Relaxed point defects in SnCaSe2 (I41/amd)

Each is one defect in a periodic cell, named by the atoms that it adds and removes. Nearby atoms may have rearranged, and its site needn't be the most stable one. Unless it was free, the lattice is the bulk crystal's, which may come from another functional.

Ca in place of one Se atom (Ca25Se47Sn24, charge +4), loosely relaxed in r2SCAN+rVV10:
96
Lattice="0 11.9159 0 11.9159 5.9579 0 2.979 -2.979 -17.8999" pbc="T T T"
Se 5.974 3.012 -17.871
Ca 11.932 5.956 -17.892
Se 11.936 8.949 -17.837
Se 6.005 8.973 -17.847
Se 12.031 2.986 -17.568
Ca 14.153 13.663 -16
Se 5.926 -0.07 -14.914
Se 2.922 2.583 -14.898
Ca 5.856 2.878 -14.901
Se 8.655 3.043 -14.923
Se 5.874 5.963 -14.895
Sn 8.922 6.019 -14.917
Se 11.892 6.001 -14.877
Ca 6.162 8.949 -14.875
Se 8.989 9.014 -14.913
Ca 11.89 8.972 -14.887
Sn 8.92 11.958 -14.908
Se 11.977 12.047 -14.896
Sn 2.938 -0.302 -14.762
Ca 11.373 3.143 -14.713
Sn 3.189 5.263 -14.507
Se 2.975 -0.101 -11.959
Se 8.944 11.954 -11.958
Se 5.917 2.956 -11.917
Se 11.925 3.009 -11.894
Se 3.011 5.79 -11.904
Ca 6.004 5.939 -11.909
Se 8.942 5.996 -11.894
Ca 11.891 5.991 -11.907
Sn 2.998 8.948 -11.887
Se 5.948 8.923 -11.937
Sn 8.964 8.965 -11.866
Se 11.925 8.959 -11.911
Ca 5.989 11.899 -11.937
Ca 11.905 11.941 -11.927
Sn 8.855 2.989 -11.827
Sn 2.962 2.858 -11.717
Se 2.986 8.935 -9.106
Se 5.968 5.961 -8.98
Se 5.966 11.916 -8.994
Se 11.939 11.942 -8.987
Sn 3.031 0.004 -8.869
Se 2.98 2.968 -8.874
Ca 5.971 2.982 -8.929
Se 8.93 2.993 -8.912
Sn 8.908 5.983 -8.945
Se 11.932 5.983 -8.946
Ca 5.993 8.937 -8.945
Se 8.942 8.951 -8.898
Ca 11.898 8.973 -8.94
Sn 8.948 11.926 -8.94
Ca 11.892 14.91 -8.949
Sn 3.004 5.906 -8.836
Sn 11.927 6.012 -6.076
Se 2.99 0.004 -6.001
Se 5.967 3.002 -5.98
Ca 8.944 3.006 -5.953
Se 2.99 5.984 -6.006
Ca 2.998 8.947 -5.956
Se 5.958 8.961 -5.982
Se 11.929 8.961 -6.008
Sn 6.011 11.932 -5.978
Se 8.959 11.941 -5.985
Sn 11.922 11.965 -6.012
Se 11.942 14.924 -6.015
Ca 2.995 2.997 -5.919
Sn 5.978 5.977 -5.948
Se 8.958 5.986 -5.891
Ca 8.94 8.962 -5.931
Ca 11.933 9.039 -3.076
Sn 3.108 11.933 -3.069
Ca 11.927 14.948 -3.06
Se 2.997 3.022 -2.986
Ca 5.969 3.014 -3.027
Sn 3.011 5.977 -2.978
Se 5.975 5.99 -2.975
Sn 8.917 5.996 -3.032
Se 11.978 6.051 -2.976
Se 2.999 8.987 -2.998
Ca 5.984 8.962 -3.002
Se 8.958 8.962 -2.966
Se 6.003 11.943 -2.99
Sn 8.969 11.945 -3.043
Se 11.942 11.99 -2.993
Se 8.947 14.922 -3.016
Sn 0.27 0.392 -0.366
Se 5.965 2.99 -0.051
Se 0.052 3.052 -0.12
Sn 6.023 11.948 -0.063
Sn 11.904 12.018 -0.135
Ca 8.872 14.87 -0.098
Se 11.915 14.87 -0.137
Ca 3.029 3.023 -0.026
Sn 5.943 5.982 -0.01
Ca 2.987 8.952 -0.032
Se 5.972 8.951 -0.012

Ca in place of one Se atom (Ca25Se47Sn24, charge -2), loosely relaxed in r2SCAN+rVV10:
96
Lattice="0 11.9159 0 11.9159 5.9579 0 2.979 -2.979 -17.8999" pbc="T T T"
Ca 5.925 0.034 -17.869
Sn 2.987 2.908 -17.885
Se 11.868 2.966 -17.872
Ca 5.959 6 -17.877
Ca 11.963 5.952 -17.893
Se 11.934 8.937 -17.881
Ca 11.943 11.906 -17.889
Sn 2.97 -2.806 -17.784
Se 5.96 3.02 -17.835
Se 6.027 8.976 -17.83
Se 2.965 2.06 -15.194
Ca 3.061 7.01 -15.247
Sn 2.97 -1.855 -15.025
Se 11.679 5.966 -14.961
Se 6.264 0.104 -14.922
Ca 5.934 2.995 -14.926
Se 8.877 3.084 -14.907
Ca 11.82 3.078 -14.892
Se 5.816 6.08 -14.91
Sn 8.928 6.067 -14.931
Ca 11.904 8.826 -14.944
Ca 6.077 9.108 -14.873
Se 9.007 9.068 -14.914
Se 12.241 11.816 -14.889
Sn 8.979 12.054 -14.915
Sn 2.931 4.346 -14.029
Sn 2.926 9.095 -12.415
Ca 5.945 0.079 -11.997
Sn 8.929 3.048 -11.96
Ca 11.913 5.993 -12.035
Ca 5.926 6.083 -11.962
Se 8.907 6.055 -11.961
Se 8.962 12.012 -11.956
Ca 11.96 11.983 -11.95
Se 11.825 3.035 -11.929
Se 5.901 3.074 -11.931
Se 6.053 9.039 -11.91
Sn 8.914 9.005 -11.95
Se 11.949 8.968 -11.926
Se 2.967 0.071 -11.807
Sn 2.946 2.763 -11.656
Se 2.983 6.353 -11.748
Se 11.886 6.042 -9.115
Sn 2.946 0.015 -8.969
Ca 5.968 3.085 -8.958
Sn 8.953 6.043 -8.984
Se 5.949 6.063 -9.007
Sn 2.967 6.189 -8.95
Ca 5.92 9.047 -8.96
Ca 11.891 9.013 -8.964
Se 5.948 12.025 -9.032
Sn 8.937 12.006 -8.972
Se 11.898 12.002 -9.033
Ca 11.937 14.988 -8.963
Se 8.937 3.056 -8.893
Se 2.971 3.202 -8.885
Se 8.921 9.014 -8.895
Se 2.972 9.111 -8.782
Se 5.955 3.048 -5.979
Ca 8.941 3.042 -5.953
Sn 5.954 6.037 -5.955
Se 8.93 6.021 -5.988
Se 5.96 9.005 -5.967
Ca 8.933 8.998 -5.959
Se 11.916 8.997 -6.014
Sn 5.934 11.988 -5.952
Se 8.935 11.98 -5.986
Se 11.905 14.949 -5.961
Se 3.002 0.092 -5.878
Ca 2.977 3.06 -5.924
Se 2.988 6.034 -5.894
Sn 11.92 6.008 -5.938
Ca 2.971 9.028 -5.896
Sn 11.918 11.989 -5.946
Se 11.896 5.999 -3.132
Ca 11.918 8.977 -3.084
Se 11.905 11.97 -3.064
Se 2.992 3.039 -2.982
Ca 5.958 3.036 -3.003
Sn 2.967 6.019 -2.996
Se 5.956 6.013 -2.992
Sn 8.961 5.997 -2.999
Se 2.979 8.994 -2.95
Ca 5.96 8.995 -3.003
Se 8.929 8.982 -3.003
Sn 8.942 11.948 -3.003
Sn 2.953 11.981 -2.984
Se 5.955 11.974 -2.999
Se 8.936 14.938 -2.982
Ca 11.916 14.951 -2.972
Se 11.924 8.941 -0.244
Se 5.967 3.025 -0.074
Se 5.971 8.982 -0.079
Sn 5.959 6.003 -0.013
Se 0.01 8.882 -0.03
Sn 5.93 11.968 -0.001

Ca in place of one Se atom (Ca25Se47Sn24, charge -4), loosely relaxed in r2SCAN+rVV10:
96
Lattice="0 11.9159 0 11.9159 5.9579 0 2.979 -2.979 -17.8999" pbc="T T T"
Ca 5.969 0.137 -17.858
Se 6.064 3.13 -17.888
Ca 5.951 6.104 -17.86
Sn 8.962 8.997 -17.876
Se 11.946 9.01 -17.883
Ca 11.934 11.995 -17.894
Sn 3.072 3.112 -17.785
Se 6.07 9.07 -17.799
Sn 3.084 -2.694 -17.738
Ca 12.182 6.045 -17.661
Sn 3.086 3.028 -14.952
Ca 2.797 6.282 -14.986
Se 11.913 11.983 -14.962
Sn 2.887 -2.081 -14.925
Se 6.066 0.196 -14.909
Se 8.908 2.922 -14.907
Ca 11.758 3.058 -14.909
Ca 6.088 3.151 -14.881
Se 11.165 5.901 -14.946
Sn 8.597 6.015 -14.912
Se 5.579 6.159 -14.912
Se 14.009 6.586 -14.917
Se 8.882 8.927 -14.89
Ca 11.853 8.882 -14.915
Ca 5.968 9.161 -14.858
Sn 8.818 11.996 -14.904
Ca 12.121 6.043 -12.201
Sn 3.046 3.148 -12.104
Sn 3.017 9.174 -12.132
Ca 5.959 0.138 -11.971
Se 2.949 6.047 -12.007
Ca 5.899 6.095 -11.974
Sn 8.949 8.994 -11.964
Se 11.899 9.015 -11.963
Ca 11.918 11.996 -12.029
Se 6.028 3.123 -11.881
Sn 8.979 3.085 -11.942
Se 11.885 3.064 -11.928
Se 8.889 6.063 -11.948
Se 6.014 9.065 -11.885
Se 8.939 12.017 -11.945
Se 3.086 0.089 -11.659
Se 11.904 6.049 -9.171
Se 11.915 12.008 -9.106
Sn 2.982 0.102 -8.958
Sn 2.963 6.085 -8.994
Se 5.958 6.077 -9.017
Sn 8.988 6.067 -9.011
Ca 11.967 9.011 -9.016
Se 5.984 12.03 -8.979
Sn 8.968 12.015 -8.978
Ca 11.968 15.004 -8.981
Ca 5.948 3.096 -8.949
Se 8.958 3.076 -8.883
Se 8.953 9.035 -8.878
Ca 5.941 9.053 -8.945
Se 3.002 3.09 -8.781
Se 2.997 9.032 -8.758
Se 6.004 3.081 -5.956
Ca 8.973 3.076 -5.952
Sn 11.951 6.046 -5.962
Se 3.028 6.069 -5.963
Sn 5.982 6.07 -5.965
Se 8.971 6.054 -6
Se 11.937 9.033 -6.033
Se 8.962 12.011 -5.98
Se 11.932 14.99 -5.962
Ca 3.013 3.088 -5.915
Ca 2.997 9.046 -5.892
Se 5.99 9.038 -5.946
Ca 8.965 9.029 -5.943
Sn 5.974 12.023 -5.939
Sn 11.943 12.023 -5.948
Se 3.037 0.109 -5.813
Se 11.922 6.046 -3.14
Ca 11.952 9.033 -3.111
Se 11.935 12.024 -3.126
Se 3.041 3.095 -2.983
Ca 5.992 3.083 -2.991
Sn 3.003 6.069 -2.969
Se 5.981 6.064 -3.003
Sn 9.005 6.068 -2.968
Ca 5.997 9.044 -2.975
Se 8.965 9.033 -2.96
Sn 2.991 12.041 -2.969
Se 5.985 12.018 -2.968
Sn 8.992 11.974 -2.955
Se 8.963 14.989 -2.984
Ca 11.934 15 -2.975
Se 2.998 9.047 -2.943
Se 0.141 3.07 -0.316
Se 5.982 3.107 -0.076
Se 5.973 9.069 -0.08
Se 8.962 6.048 -0.014
Sn 6.027 6.07 -0.005
Se 11.916 14.972 -0.032

Ca in place of one Se atom (Ca25Se47Sn24, charge +3, atomic moments summing to 0.4 μB), loosely relaxed in r2SCAN+rVV10:
96
Lattice="0 11.9159 0 11.9159 5.9579 0 2.979 -2.979 -17.8999" pbc="T T T"
Se 5.961 3.017 -17.854
Sn 8.922 3.001 -17.898
Ca 11.929 5.962 -17.891
Se 5.987 8.977 -17.853
Se 11.927 8.951 -17.827
Se 11.994 2.994 -17.608
Ca 14.144 13.754 -15.993
Se 5.919 -0.062 -14.919
Ca 5.857 2.902 -14.886
Se 8.678 3.004 -14.906
Se 5.938 5.949 -14.888
Sn 8.925 6.004 -14.906
Se 11.904 5.997 -14.887
Ca 6.112 8.945 -14.87
Se 8.975 8.977 -14.91
Ca 11.902 8.979 -14.88
Sn 8.904 11.944 -14.907
Se 11.967 12.055 -14.905
Sn 2.951 -0.419 -14.822
Se 2.945 2.736 -14.83
Ca 11.397 3.153 -14.718
Sn 3.189 5.405 -14.507
Se 2.978 -0.136 -11.988
Sn 2.985 8.936 -11.968
Se 5.929 2.956 -11.902
Se 11.919 3.002 -11.895
Se 3.008 5.779 -11.856
Ca 6.001 5.939 -11.905
Se 8.946 5.988 -11.901
Ca 11.907 5.985 -11.925
Se 5.954 8.918 -11.935
Sn 8.959 8.958 -11.883
Se 11.926 8.955 -11.91
Ca 5.977 11.895 -11.946
Se 8.943 11.947 -11.947
Ca 11.91 11.938 -11.931
Sn 2.97 2.857 -11.76
Sn 8.861 2.983 -11.835
Se 2.989 8.924 -9.053
Se 5.965 5.96 -8.971
Sn 8.913 5.983 -8.952
Se 11.925 5.978 -8.967
Se 5.964 11.914 -8.998
Se 11.934 11.937 -8.986
Sn 3.031 -0.015 -8.91
Se 2.982 2.968 -8.862
Ca 5.965 2.979 -8.925
Se 8.933 2.991 -8.9
Ca 5.983 8.937 -8.947
Se 8.944 8.949 -8.896
Ca 11.908 8.97 -8.945
Sn 8.952 11.924 -8.944
Ca 11.906 14.905 -8.95
Sn 3.005 5.91 -8.833
Sn 11.935 6.005 -6.092
Se 2.994 0.003 -6.012
Se 5.97 2.998 -5.971
Se 2.989 5.981 -5.972
Ca 2.996 8.946 -5.967
Se 5.961 8.957 -5.979
Se 11.927 8.964 -6.007
Sn 6.009 11.93 -5.978
Se 8.957 11.939 -5.971
Sn 11.924 11.962 -5.996
Se 11.939 14.925 -6.008
Ca 2.994 2.994 -5.924
Ca 8.946 3.002 -5.95
Sn 5.98 5.977 -5.944
Se 8.954 5.983 -5.903
Ca 8.939 8.96 -5.937
Ca 11.932 9.039 -3.077
Sn 3.106 11.929 -3.079
Se 2.997 3.019 -2.984
Ca 5.97 3.012 -3.02
Sn 3.005 5.98 -2.973
Se 5.983 5.989 -2.969
Sn 8.918 5.995 -3.036
Se 11.981 6.047 -3.021
Se 2.999 8.985 -2.996
Ca 5.981 8.96 -3.003
Se 8.956 8.96 -2.971
Se 6.002 11.941 -2.99
Sn 8.972 11.943 -3.033
Se 11.945 11.987 -2.976
Se 8.949 14.921 -3.011
Ca 11.931 14.941 -3.049
Sn 0.254 0.384 -0.413
Se 0.049 3.048 -0.129
Se 5.961 2.991 -0.056
Sn 11.912 12.024 -0.078
Ca 8.873 14.874 -0.083
Se 11.91 14.883 -0.118
Ca 3.023 3.03 -0.016
Ca 2.983 8.953 -0.022
Se 5.971 8.952 -0.025
Sn 6.022 11.944 -0.045

Ca in place of one Se atom (Ca25Se47Sn24, charge +1, atomic moments summing to 0.5 μB), loosely relaxed in r2SCAN+rVV10:
96
Lattice="0 11.9159 0 11.9159 5.9579 0 2.979 -2.979 -17.8999" pbc="T T T"
Se 11.821 2.898 -17.857
Ca 5.921 5.932 -17.875
Sn 8.937 8.878 -17.89
Se 5.926 2.936 -17.815
Se 11.892 8.861 -17.834
Se 5.859 8.897 -17.619
Ca 3.694 -1.941 -15.891
Se 5.895 -0.127 -14.896
Ca 5.957 2.943 -14.866
Se 8.904 2.93 -14.913
Ca 11.818 2.957 -14.898
Se 5.963 5.932 -14.895
Sn 8.941 5.909 -14.89
Se 11.918 5.962 -14.89
Sn 2.976 6.543 -14.947
Se 9.178 8.905 -14.898
Ca 12.019 8.986 -14.874
Sn 8.984 11.897 -14.889
Se 11.936 11.954 -14.927
Se 2.998 3.117 -14.817
Ca 6.45 8.766 -14.711
Sn 2.795 0.485 -14.482
Sn 3.063 8.975 -12.447
Se 11.935 3 -11.98
Se 2.988 6.172 -12.009
Ca 11.935 11.946 -11.954
Se 5.953 2.97 -11.906
Sn 8.959 2.962 -11.919
Ca 5.947 5.947 -11.935
Se 8.936 5.94 -11.931
Ca 11.895 5.964 -11.922
Se 5.976 8.929 -11.894
Se 11.941 8.957 -11.898
Ca 5.968 11.901 -11.923
Se 8.949 11.895 -11.941
Se 2.974 0.201 -11.812
Sn 2.996 3.12 -11.78
Sn 9.01 8.929 -11.843
Sn 8.925 5.95 -8.961
Se 5.962 5.955 -8.995
Se 11.919 5.962 -8.998
Sn 2.969 6.088 -8.971
Se 5.957 11.912 -8.982
Se 11.918 11.922 -8.997
Ca 11.96 14.895 -8.98
Se 2.983 2.982 -8.852
Ca 5.96 2.97 -8.932
Se 8.949 2.959 -8.905
Ca 5.922 8.935 -8.928
Se 8.933 8.914 -8.888
Ca 11.924 8.941 -8.931
Sn 8.929 11.925 -8.942
Sn 2.973 0.003 -8.842
Se 2.982 8.958 -8.837
Se 5.951 2.956 -5.967
Se 2.962 5.94 -5.965
Sn 5.926 5.938 -5.981
Se 8.917 5.932 -5.974
Sn 11.877 5.922 -5.994
Se 5.955 8.914 -5.951
Se 11.906 8.909 -5.97
Se 8.93 11.888 -5.964
Sn 11.903 11.879 -5.983
Ca 8.927 14.865 -5.958
Se 11.899 14.866 -6.004
Ca 2.972 2.971 -5.928
Ca 2.97 8.917 -5.93
Ca 8.928 8.914 -5.938
Se 2.972 11.904 -5.885
Sn 5.963 11.891 -5.941
Sn 8.852 5.923 -3.079
Ca 11.893 14.8 -3.079
Se 2.967 2.943 -2.979
Ca 5.946 2.942 -3.015
Sn 2.939 5.935 -3.029
Se 5.923 5.925 -2.988
Se 11.877 5.876 -3.047
Se 2.956 8.903 -2.954
Ca 5.935 8.908 -2.993
Se 8.918 8.891 -2.975
Ca 11.902 8.872 -3.008
Se 11.894 11.833 -2.964
Sn 2.955 11.883 -2.995
Se 5.94 11.882 -2.968
Sn 8.914 11.88 -3.004
Se 8.913 14.854 -2.996
Sn 11.597 17.366 -0.26
Se 11.848 14.713 -0.173
Se 5.936 2.962 -0.059
Se 11.901 8.881 -0.067
Ca 3.009 2.963 -0.037
Sn 5.877 5.897 -0.038
Se 5.928 8.919 -0.036
Ca 8.92 8.887 -0.005
Sn 11.9 11.742 -0.019
Ca 8.879 14.805 -0.014

Ca in place of one Se atom (Ca25Se47Sn24, charge -1, atomic moments summing to 0.6 μB), loosely relaxed in r2SCAN+rVV10:
96
Lattice="0 11.9159 0 11.9159 5.9579 0 2.979 -2.979 -17.8999" pbc="T T T"
Ca 5.927 0.03 -17.871
Se 11.875 2.969 -17.876
Sn 14.8 3.184 -17.866
Ca 5.962 6.007 -17.882
Se 11.927 8.937 -17.871
Sn 14.882 8.892 -17.874
Ca 11.934 11.9 -17.895
Se 5.959 3.021 -17.843
Se 5.989 8.978 -17.811
Ca 3.064 7.033 -15.266
Se 2.962 2.06 -15.164
Sn 2.989 -1.827 -15.052
Se 6.288 0.103 -14.92
Ca 5.948 2.991 -14.928
Se 8.875 3.08 -14.916
Ca 11.787 3.052 -14.89
Se 11.736 5.938 -14.947
Sn 8.948 6.044 -14.925
Se 5.825 6.095 -14.913
Ca 11.915 8.814 -14.942
Ca 6.126 9.111 -14.855
Se 9.026 9.058 -14.904
Se 12.269 11.813 -14.89
Sn 8.995 12.046 -14.919
Sn 2.95 4.375 -14.042
Sn 2.935 9.076 -12.389
Ca 5.955 0.077 -11.991
Sn 8.934 3.046 -11.957
Ca 11.901 5.994 -12.003
Ca 5.943 6.082 -11.965
Se 8.913 6.055 -11.95
Se 8.964 12.01 -11.953
Se 11.837 3.037 -11.932
Se 5.906 3.071 -11.932
Se 6.031 9.038 -11.912
Sn 8.922 9.003 -11.928
Se 11.952 8.969 -11.934
Ca 11.948 11.986 -11.95
Se 2.966 0.05 -11.797
Se 2.984 6.404 -11.813
Sn 2.968 2.743 -11.666
Se 11.893 6.041 -9.054
Ca 5.97 3.082 -8.953
Sn 8.941 6.045 -8.973
Se 5.946 6.059 -9.011
Ca 5.924 9.044 -8.956
Ca 11.882 9.019 -8.966
Se 5.947 12.023 -9.028
Sn 8.935 12.005 -8.967
Se 11.902 12.001 -9.029
Ca 11.936 14.981 -8.957
Sn 2.957 -0.008 -8.948
Se 8.937 3.06 -8.899
Se 2.963 3.178 -8.929
Sn 2.967 6.182 -8.948
Se 8.92 9.017 -8.896
Se 2.973 9.093 -8.787
Ca 8.938 3.044 -5.951
Se 5.954 3.05 -5.982
Sn 5.951 6.036 -5.963
Se 8.93 6.023 -5.983
Se 5.957 9.007 -5.967
Ca 8.931 9.002 -5.96
Se 11.92 9 -6.018
Sn 5.941 11.99 -5.958
Se 8.931 11.983 -5.982
Se 11.903 14.957 -5.96
Se 2.982 0.09 -5.882
Ca 2.981 3.057 -5.938
Se 2.982 6.031 -5.926
Sn 11.919 6.009 -5.934
Ca 2.968 9.024 -5.895
Sn 11.915 11.994 -5.949
Ca 11.915 8.985 -3.087
Se 2.99 3.041 -2.986
Ca 5.96 3.034 -3.007
Sn 2.961 6.019 -3.007
Se 5.949 6.013 -2.994
Sn 8.934 5.996 -3.016
Se 11.898 5.999 -3.048
Ca 5.957 8.995 -3.002
Se 8.927 8.98 -3.004
Sn 2.969 11.98 -2.98
Se 5.958 11.973 -2.996
Sn 8.942 11.951 -3.007
Se 11.907 11.97 -3.048
Se 8.938 14.938 -2.982
Ca 11.917 14.946 -2.979
Se 2.978 8.995 -2.95
Se 11.909 8.94 -0.24
Se 5.961 3.025 -0.073
Se 5.968 8.98 -0.069
Sn 5.931 6.005 -0.025
Se 0.008 8.91 -0.037
Ca 8.967 8.939 0.001
Sn 5.921 11.967 -0.009

Ca in place of one Se atom (Ca25Se47Sn24, charge -3, atomic moments summing to 0.6 μB), loosely relaxed in r2SCAN+rVV10:
96
Lattice="0 11.9159 0 11.9159 5.9579 0 2.979 -2.979 -17.8999" pbc="T T T"
Ca 5.933 0.129 -17.858
Sn 3.067 3.043 -17.856
Ca 12.006 6.048 -17.854
Ca 5.944 6.105 -17.876
Sn 8.952 9.023 -17.897
Se 11.95 9.022 -17.879
Sn 3.057 -2.717 -17.75
Se 6.058 9.07 -17.788
Sn 3.08 2.907 -14.967
Se 11.319 5.981 -15.015
Ca 2.849 6.236 -14.988
Se 11.957 11.996 -14.963
Sn 2.956 -2.134 -14.917
Se 6.11 0.19 -14.912
Se 8.936 2.997 -14.926
Ca 6.12 3.129 -14.903
Ca 11.796 3.084 -14.923
Sn 8.712 6.04 -14.931
Se 5.655 6.148 -14.925
Ca 11.822 8.949 -14.913
Se 8.906 8.983 -14.893
Ca 6.021 9.152 -14.858
Sn 8.844 12.027 -14.912
Se 14.199 6.455 -14.636
Ca 12.122 6.05 -12.172
Sn 2.981 9.147 -12.071
Ca 5.952 0.124 -11.967
Sn 2.957 3.125 -12.048
Se 2.955 6 -12.033
Ca 5.916 6.083 -11.982
Se 8.92 6.067 -11.972
Sn 8.926 9.016 -11.953
Se 11.91 9.021 -11.956
Ca 11.921 12.008 -12.023
Se 6.01 3.11 -11.92
Sn 8.953 3.099 -11.943
Se 11.9 3.077 -11.935
Se 6.022 9.051 -11.888
Se 8.939 12.024 -11.945
Se 3.091 0.017 -11.532
Se 11.902 6.052 -9.146
Se 11.923 12.011 -9.097
Ca 5.946 3.092 -8.961
Sn 2.972 6.062 -8.983
Se 5.958 6.07 -9.028
Sn 8.992 6.066 -9.016
Ca 11.954 9.015 -8.994
Se 5.991 12.028 -8.967
Sn 8.967 12.016 -8.977
Ca 11.959 15.005 -8.976
Sn 2.988 0.068 -8.869
Se 8.952 3.08 -8.898
Ca 5.941 9.049 -8.946
Se 8.949 9.039 -8.888
Se 2.995 3.093 -8.809
Se 2.992 9.036 -8.756
Se 5.991 3.088 -5.967
Ca 8.962 3.085 -5.961
Se 3.017 6.069 -5.985
Sn 5.979 6.07 -5.984
Se 8.968 6.061 -6.01
Sn 11.948 6.056 -5.952
Se 5.98 9.045 -5.957
Ca 8.958 9.038 -5.958
Se 11.931 9.044 -6.014
Se 8.957 12.021 -5.979
Sn 11.936 12.031 -5.962
Se 11.923 15.001 -5.964
Ca 3.002 3.09 -5.922
Ca 2.987 9.049 -5.888
Sn 5.972 12.031 -5.946
Se 3.034 0.114 -5.771
Se 11.907 6.06 -3.116
Ca 11.938 9.045 -3.077
Se 11.93 12.037 -3.118
Se 3.014 3.103 -2.973
Ca 5.974 3.092 -3.001
Sn 2.998 6.074 -2.985
Se 5.97 6.071 -3.014
Sn 8.994 6.065 -3.001
Se 8.944 9.044 -2.991
Ca 5.973 9.053 -2.996
Sn 2.983 12.045 -2.956
Se 5.977 12.029 -2.963
Sn 8.977 12.002 -2.98
Se 8.954 15 -2.989
Ca 11.928 15.013 -2.976
Se 2.987 9.053 -2.946
Se 0.047 3.091 -0.242
Se 5.968 3.106 -0.077
Se 5.954 9.066 -0.096
Se 3.051 6.1 0.001
Sn 6.013 6.063 -0.037
Se 8.944 6.052 -0.013
Ca 8.951 14.983 0
Se 11.917 14.967 -0.02

Ca in place of one Se atom (Ca25Se47Sn24, charge -5, atomic moments summing to 0.5 μB), relaxed in r2SCAN+rVV10:
96
Lattice="0 11.9159 0 11.9159 5.9579 0 2.979 -2.979 -17.8999" pbc="T T T"
Ca 5.973 0.138 -17.852
Se 6.076 3.135 -17.881
Sn 9.005 3.088 -17.89
Sn 8.959 8.981 -17.854
Se 11.935 9.009 -17.892
Ca 11.943 11.99 -17.883
Sn 3.086 3.136 -17.785
Ca 5.944 6.107 -17.841
Se 6.07 9.071 -17.798
Sn 3.083 -2.719 -17.71
Ca 12.24 6.05 -17.61
Ca 2.766 6.348 -14.98
Se 11.872 11.971 -14.962
Sn 2.821 -2.19 -14.936
Se 6.023 0.177 -14.904
Se 8.902 2.885 -14.903
Ca 11.743 3.015 -14.907
Ca 6.089 3.144 -14.877
Sn 3.075 3.23 -14.949
Se 11.177 5.843 -14.947
Sn 8.601 5.98 -14.918
Se 5.559 6.144 -14.907
Se 13.998 6.809 -14.904
Se 8.867 8.897 -14.89
Ca 11.882 8.852 -14.911
Ca 5.925 9.126 -14.859
Sn 8.793 11.966 -14.903
Ca 12.177 6.044 -12.245
Sn 3.015 9.134 -12.179
Sn 3.05 3.16 -12.11
Ca 5.966 0.131 -11.97
Sn 8.989 3.073 -11.953
Ca 5.9 6.091 -11.984
Se 8.887 6.055 -11.953
Sn 8.955 8.974 -11.989
Se 11.883 9.009 -11.958
Ca 11.923 11.981 -12.034
Se 6.028 3.119 -11.879
Se 11.87 3.051 -11.928
Se 2.956 6.059 -11.947
Se 6.014 9.059 -11.888
Se 8.94 12.007 -11.947
Se 3.112 0.113 -11.68
Se 11.909 6.043 -9.195
Se 11.914 12.002 -9.111
Sn 2.987 0.101 -8.994
Ca 5.944 3.094 -8.954
Sn 2.964 6.084 -9.022
Se 5.961 6.075 -9.021
Sn 8.999 6.063 -9.029
Ca 5.938 9.049 -8.951
Ca 11.975 9.003 -9.024
Se 5.992 12.027 -8.975
Sn 8.976 12.007 -8.983
Ca 11.976 15 -8.995
Se 8.961 3.069 -8.878
Se 8.955 9.027 -8.875
Se 3.004 3.092 -8.77
Se 2.999 9.03 -8.748
Se 6.005 3.083 -5.957
Ca 8.975 3.077 -5.95
Sn 11.952 6.048 -5.961
Sn 5.98 6.069 -5.962
Se 8.976 6.055 -6.006
Se 11.94 9.035 -6.027
Se 8.968 12.01 -5.982
Se 11.934 14.992 -5.968
Ca 3.013 3.089 -5.916
Se 3.036 6.069 -5.937
Ca 3 9.047 -5.89
Se 5.995 9.04 -5.943
Ca 8.971 9.028 -5.943
Sn 5.974 12.023 -5.931
Sn 11.944 12.02 -5.947
Se 3.045 0.11 -5.807
Se 11.922 6.054 -3.158
Ca 11.954 9.041 -3.094
Se 11.932 12.029 -3.146
Se 3.044 3.096 -2.985
Ca 5.993 3.084 -2.989
Sn 3 6.07 -2.964
Se 5.981 6.067 -3.001
Sn 9.005 6.07 -2.95
Ca 5.999 9.046 -2.968
Se 8.97 9.039 -2.957
Sn 2.985 12.042 -2.964
Se 5.983 12.019 -2.965
Se 8.96 14.996 -2.982
Ca 11.933 15.006 -2.976
Se 2.999 9.048 -2.939
Sn 8.994 11.971 -2.933
Se 0.165 3.112 -0.307
Se 5.986 3.108 -0.079
Se 5.971 9.071 -0.081
Se 11.918 15.011 -0.062
Se 8.95 6.043 -0.027
